Relaxed structures: Fddd RuGa2(001) on F-43m InP(111)A

3 cells of RuGa2(001) on 4 of InP(111)A, with [310] along [10-1]; the film is strained by +2.0% and +1.9% in the plane and −1.1% along its normal. The learned potential PET-MAD placed the film on the substrate, for up to three pairs of terminations. DFT then relaxed up to 6 Å on each side of the interface, with the rest of the substrate held and the rest of the film rigid, and the same atoms of each slab alone.

The interface (66 Ga, 28 In, 28 P and 33 Ru atoms), relaxed in r2SCAN+rVV10:
155
Lattice="8.3241 0 0 4.162 7.2089 0 0 0 60.48" pbc="T T F"
P 4.209 2.432 7.399
P 8.28 2.431 7.396
P 6.242 5.951 7.395
In 0.385 0.223 8.497
In 3.786 0.215 8.489
In 2.081 3.165 8.495
In 6.245 3.604 8.471
P 6.245 3.603 11.033
P 10.407 3.626 11.006
P 8.344 7.197 11.005
P 12.468 7.197 11.007
In 2.082 1.201 11.872
In 6.243 1.217 11.857
In 4.178 4.798 11.856
In 8.311 4.798 11.856
P 2.081 1.202 14.412
P 6.243 1.202 14.412
P 4.162 4.806 14.412
P 8.324 4.806 14.412
In 4.162 2.403 15.262
In 8.324 2.403 15.262
In 6.243 6.007 15.262
In 10.405 6.007 15.262
P 4.162 2.403 17.81
P 8.324 2.403 17.81
P 6.243 6.007 17.81
P 10.405 6.007 17.81
In 0 0 18.66
In 4.162 0 18.66
In 2.081 3.604 18.66
In 6.243 3.604 18.66
P 0 0 21.209
P 4.162 0 21.209
P 2.081 3.604 21.209
P 6.243 3.604 21.209
In 2.081 1.202 22.058
In 6.243 1.202 22.058
In 4.162 4.806 22.058
In 8.324 4.806 22.058
P 2.081 1.202 24.607
P 6.243 1.202 24.607
P 4.162 4.806 24.607
P 8.324 4.806 24.607
In 8.31 2.377 25.433
In 6.242 6.015 25.431
In 4.159 2.407 25.475
In 10.419 5.999 25.462
P 6.497 6.329 27.914
P 4.199 2.49 28.001
P 8.13 2.835 27.995
P 10.492 5.98 27.994
In 2.072 3.585 28.954
In 6.035 4.033 29.016
In 4.474 0.157 29.109
In 4.341 6.451 29.182
P 8.254 1.728 29.872
Ga 6.345 2.399 31.484
Ru 9.451 2.645 31.546
Ga 7.823 5.097 31.533
Ga 2.338 0.133 31.567
Ga 3.715 2.636 31.556
Ga 10.59 4.905 31.559
Ru 5.148 4.982 31.579
Ru 4.998 0.171 31.736
Ga 11.748 7.172 31.693
Ga 1.653 1.402 33.733
Ru 7.21 1.393 33.731
Ga 5.871 3.775 33.71
Ga 8.582 3.76 33.704
Ga 4.374 1.38 33.791
Ru 3.054 3.804 33.771
Ga 4.471 6.114 33.78
Ru 7.173 6.155 33.799
Ga 9.973 6.183 33.793
Ru 3.031 1.377 35.91
Ga 5.849 1.396 35.899
Ga 8.578 1.354 35.892
Ga 4.439 3.749 35.89
Ru 7.208 3.767 35.893
Ga 9.988 3.802 35.891
Ga 5.829 6.207 35.925
Ga 8.566 6.153 35.912
Ru 11.376 6.189 35.903
Ga 6.495 0.14 38.044
Ru 0.963 0.175 38.041
Ga 3.757 0.205 38.04
Ga 2.333 2.543 38.044
Ru 5.125 2.578 38.041
Ga 7.919 2.608 38.04
Ga 6.495 4.946 38.044
Ga 3.757 5.011 38.04
Ru 9.287 4.981 38.041
Ga 2.33 0.144 40.183
Ru 5.126 0.174 40.184
Ga 7.921 0.204 40.187
Ga 6.493 2.547 40.183
Ga 3.759 2.607 40.187
Ru 9.288 2.577 40.184
Ga 10.655 4.95 40.183
Ru 5.126 4.98 40.184
Ga 7.921 5.01 40.187
Ga 4.414 1.342 42.33
Ga 1.676 1.406 42.327
Ru 7.206 1.376 42.327
Ga 8.576 3.745 42.33
Ru 3.044 3.779 42.327
Ga 5.838 3.809 42.327
Ga 4.414 6.148 42.33
Ru 7.206 6.182 42.327
Ga 10 6.212 42.327
Ga 8.574 1.345 44.47
Ru 3.044 1.375 44.47
Ga 5.84 1.406 44.474
Ga 4.412 3.748 44.47
Ru 7.207 3.778 44.47
Ga 10.002 3.809 44.474
Ga 5.84 6.212 44.474
Ga 8.574 6.151 44.47
Ru 11.369 6.181 44.47
Ga 6.495 0.14 46.617
Ru 0.963 0.175 46.614
Ga 3.757 0.205 46.613
Ga 2.333 2.543 46.617
Ru 5.125 2.578 46.614
Ga 7.919 2.608 46.613
Ga 6.495 4.946 46.617
Ga 3.757 5.011 46.613
Ru 9.287 4.981 46.614
Ru 5.125 0.175 48.725
Ru 9.287 2.578 48.725
Ru 5.125 4.981 48.725
Ga 2.329 0.148 48.755
Ga 7.926 0.2 48.757
Ga 3.764 2.603 48.757
Ga 6.49 2.551 48.755
Ga 7.926 5.006 48.757
Ga 10.653 4.954 48.755
Ru 7.205 1.373 50.838
Ru 3.043 3.776 50.838
Ru 7.205 6.179 50.838
Ga 4.429 1.341 50.915
Ga 1.652 1.408 50.913
Ga 8.591 3.744 50.915
Ga 5.814 3.81 50.913
Ga 4.429 6.147 50.915
Ga 9.976 6.213 50.913
Ru 3.039 1.374 52.94
Ru 7.201 3.777 52.94
Ru 11.363 6.18 52.94
Ga 5.865 1.379 53.141
Ga 8.548 1.367 53.145
Ga 4.386 3.77 53.145
Ga 10.027 3.782 53.141
Ga 5.865 6.185 53.141
Ga 8.548 6.173 53.145

The strained slab of Fddd RuGa2(001) alone (66 Ga and 33 Ru atoms), relaxed in r2SCAN+rVV10:
99
Lattice="8.3241 0 0 4.162 7.2089 0 0 0 35.84" pbc="T T F"
Ga 2.381 0.136 7.16
Ga 7.9 0.19 7.162
Ga 6.543 2.523 7.155
Ga 3.734 2.603 7.158
Ga 10.7 4.935 7.16
Ga 7.893 5.006 7.157
Ru 5.139 0.162 7.308
Ru 9.295 2.561 7.31
Ru 5.139 4.97 7.31
Ga 1.693 1.371 9.363
Ga 4.419 1.359 9.361
Ru 7.219 1.361 9.39
Ru 3.057 3.766 9.386
Ga 5.859 3.773 9.357
Ga 8.579 3.759 9.36
Ga 4.419 6.162 9.362
Ru 7.217 6.172 9.388
Ga 10.017 6.178 9.364
Ga 8.591 1.338 11.511
Ru 3.057 1.364 11.517
Ga 5.846 1.388 11.512
Ga 4.43 3.743 11.508
Ru 7.218 3.767 11.517
Ga 10.009 3.79 11.51
Ga 8.589 6.142 11.511
Ga 5.846 6.194 11.512
Ru 11.379 6.168 11.517
Ga 6.507 0.128 13.654
Ru 0.975 0.163 13.651
Ga 3.769 0.193 13.651
Ga 2.345 2.531 13.654
Ru 5.137 2.566 13.651
Ga 7.931 2.596 13.651
Ga 6.507 4.934 13.654
Ga 3.769 4.999 13.651
Ru 9.299 4.969 13.651
Ga 2.342 0.132 15.794
Ru 5.137 0.162 15.794
Ga 7.933 0.192 15.798
Ga 6.504 2.535 15.794
Ga 3.771 2.595 15.798
Ru 9.299 2.565 15.794
Ga 10.666 4.938 15.794
Ru 5.137 4.968 15.794
Ga 7.933 4.998 15.798
Ga 4.426 1.33 17.941
Ga 1.688 1.394 17.938
Ru 7.218 1.364 17.938
Ga 8.588 3.733 17.941
Ru 3.056 3.767 17.938
Ga 5.85 3.797 17.938
Ga 4.426 6.136 17.941
Ru 7.218 6.17 17.938
Ga 10.012 6.2 17.938
Ga 8.585 1.333 20.08
Ru 3.056 1.363 20.081
Ga 5.852 1.394 20.084
Ga 4.423 3.736 20.08
Ru 7.218 3.766 20.081
Ga 10.014 3.797 20.084
Ga 8.585 6.139 20.08
Ga 5.852 6.2 20.084
Ru 11.38 6.169 20.081
Ga 6.507 0.128 22.227
Ru 0.975 0.163 22.224
Ga 3.769 0.193 22.224
Ga 2.345 2.531 22.227
Ru 5.137 2.566 22.224
Ga 7.931 2.596 22.224
Ga 6.507 4.934 22.227
Ga 3.769 4.999 22.224
Ru 9.299 4.969 22.224
Ru 5.136 0.163 24.335
Ru 9.298 2.566 24.335
Ru 5.136 4.969 24.335
Ga 2.34 0.136 24.365
Ga 7.938 0.188 24.368
Ga 6.502 2.539 24.365
Ga 3.776 2.591 24.368
Ga 10.664 4.942 24.365
Ga 7.938 4.994 24.368
Ru 7.216 1.361 26.448
Ru 3.054 3.764 26.448
Ru 7.216 6.167 26.448
Ga 4.44 1.329 26.526
Ga 1.664 1.396 26.523
Ga 8.602 3.732 26.526
Ga 5.826 3.799 26.523
Ga 4.44 6.135 26.526
Ga 9.988 6.202 26.523
Ru 3.05 1.362 28.551
Ru 7.213 3.765 28.551
Ru 11.375 6.168 28.551
Ga 5.876 1.367 28.751
Ga 8.56 1.355 28.755
Ga 4.398 3.758 28.755
Ga 10.038 3.77 28.751
Ga 5.876 6.173 28.751
Ga 8.56 6.161 28.755

The interface (66 Ga, 28 In, 28 P and 33 Ru atoms), relaxed in r2SCAN+rVV10:
155
Lattice="8.3241 0 0 4.162 7.2089 0 0 0 60.48" pbc="T T F"
In 2.091 1.187 7.348
P 10.403 6.005 8.426
P 4.055 2.339 8.642
P 8.444 2.329 8.634
P 6.247 6.134 8.646
In 6.249 3.601 9.159
In 10.407 3.769 9.569
In 8.472 7.127 9.574
In 12.339 7.119 9.57
P 6.243 3.603 11.854
P 2.084 3.61 12.099
P 4.159 7.205 12.098
P 8.328 7.207 12.1
In 2.081 1.202 12.867
In 6.243 1.202 12.867
In 4.162 4.806 12.867
In 8.324 4.806 12.867
P 2.081 1.202 15.416
P 6.243 1.202 15.416
P 4.162 4.806 15.416
P 8.324 4.806 15.416
In 4.162 2.403 16.265
In 8.324 2.403 16.265
In 6.243 6.007 16.265
In 10.405 6.007 16.265
P 4.162 2.403 18.814
P 8.324 2.403 18.814
P 6.243 6.007 18.814
P 10.405 6.007 18.814
In 0 0 19.664
In 4.162 0 19.664
In 2.081 3.604 19.664
In 6.243 3.604 19.664
P 0 0 22.212
P 4.162 0 22.212
P 2.081 3.604 22.212
P 6.243 3.604 22.212
In 2.081 1.202 23.062
In 6.243 1.202 23.062
In 4.162 4.806 23.062
In 8.324 4.806 23.062
P 2.072 1.066 25.602
P 6.346 1.291 25.607
P 4.057 4.885 25.605
P 8.338 4.795 25.681
In 4.141 2.417 26.115
In 8.47 2.385 26.612
In 6.183 5.878 26.592
In 10.339 6.156 26.57
P 4.105 2.388 28.591
In 10.308 3.655 29.24
P 10.704 6.234 29.228
In 8.309 7.131 29.223
P 8.322 2.031 29.285
In 6.242 3.609 29.251
P 5.907 6.141 29.261
Ga 4.006 2.453 31.44
Ga 2.699 0.057 31.621
Ga 8.306 0.094 31.579
Ga 6.764 2.34 31.645
Ru 9.588 2.441 31.614
Ga 2.88 4.891 31.619
Ru 5.539 4.918 31.62
Ru 9.737 7.135 31.604
Ga 8.297 4.849 31.692
Ga 4.8 1.224 33.701
Ru 3.442 3.609 33.74
Ru 7.568 1.233 33.775
Ga 2.045 1.284 33.768
Ga 8.949 3.559 33.782
Ga 6.214 3.721 33.758
Ga 4.798 6.044 33.771
Ru 7.584 6.082 33.782
Ga 10.356 6.054 33.776
Ru 3.432 1.25 35.899
Ga 8.945 1.213 35.907
Ga 6.187 1.266 35.893
Ga 4.794 3.613 35.896
Ru 7.583 3.647 35.904
Ga 10.392 3.676 35.9
Ga 8.952 6.019 35.911
Ru 11.74 6.04 35.9
Ga 6.215 6.082 35.91
Ru 1.34 0.043 38.04
Ga 6.872 0.008 38.043
Ga 4.134 0.073 38.04
Ga 2.71 2.411 38.043
Ru 5.502 2.446 38.04
Ga 8.296 2.476 38.04
Ga 6.872 4.814 38.043
Ru 9.664 4.848 38.04
Ga 4.134 4.879 38.04
Ga 2.707 0.012 40.182
Ru 5.502 0.042 40.183
Ga 8.298 0.072 40.186
Ga 6.869 2.415 40.182
Ru 9.664 2.445 40.183
Ga 4.136 2.475 40.186
Ru 5.502 4.848 40.183
Ga 11.031 4.818 40.182
Ga 8.298 4.878 40.186
Ga 4.791 1.21 42.33
Ru 7.583 1.244 42.327
Ga 2.053 1.274 42.326
Ru 3.421 3.647 42.327
Ga 8.953 3.613 42.33
Ga 6.215 3.677 42.326
Ga 4.791 6.016 42.33
Ru 7.583 6.05 42.327
Ga 10.377 6.08 42.326
Ru 3.421 1.243 44.47
Ga 8.95 1.213 44.469
Ga 6.217 1.274 44.473
Ga 4.788 3.616 44.469
Ru 7.583 3.646 44.47
Ga 10.379 3.677 44.473
Ga 8.95 6.019 44.469
Ru 11.745 6.049 44.47
Ga 6.217 6.08 44.473
Ru 1.34 0.043 46.613
Ga 6.872 0.008 46.616
Ga 4.134 0.073 46.613
Ga 2.71 2.411 46.616
Ru 5.502 2.446 46.613
Ga 8.296 2.476 46.613
Ga 6.872 4.814 46.616
Ru 9.664 4.848 46.613
Ga 4.134 4.879 46.613
Ru 5.501 0.043 48.724
Ru 9.663 2.446 48.724
Ru 5.501 4.849 48.724
Ga 2.705 0.016 48.754
Ga 8.303 0.068 48.757
Ga 6.867 2.419 48.754
Ga 4.141 2.471 48.757
Ga 11.029 4.822 48.754
Ga 8.303 4.874 48.757
Ru 7.582 1.241 50.837
Ru 3.419 3.644 50.837
Ru 7.582 6.047 50.837
Ga 4.805 1.209 50.915
Ga 2.029 1.276 50.912
Ga 8.967 3.612 50.915
Ga 6.191 3.679 50.912
Ga 4.805 6.015 50.915
Ga 10.353 6.081 50.912
Ru 3.416 1.242 52.94
Ru 7.578 3.645 52.94
Ru 11.74 6.048 52.94
Ga 6.241 1.247 53.14
Ga 8.925 1.235 53.144
Ga 4.763 3.638 53.144
Ga 10.403 3.65 53.14
Ga 8.925 6.041 53.144
Ga 6.241 6.053 53.14
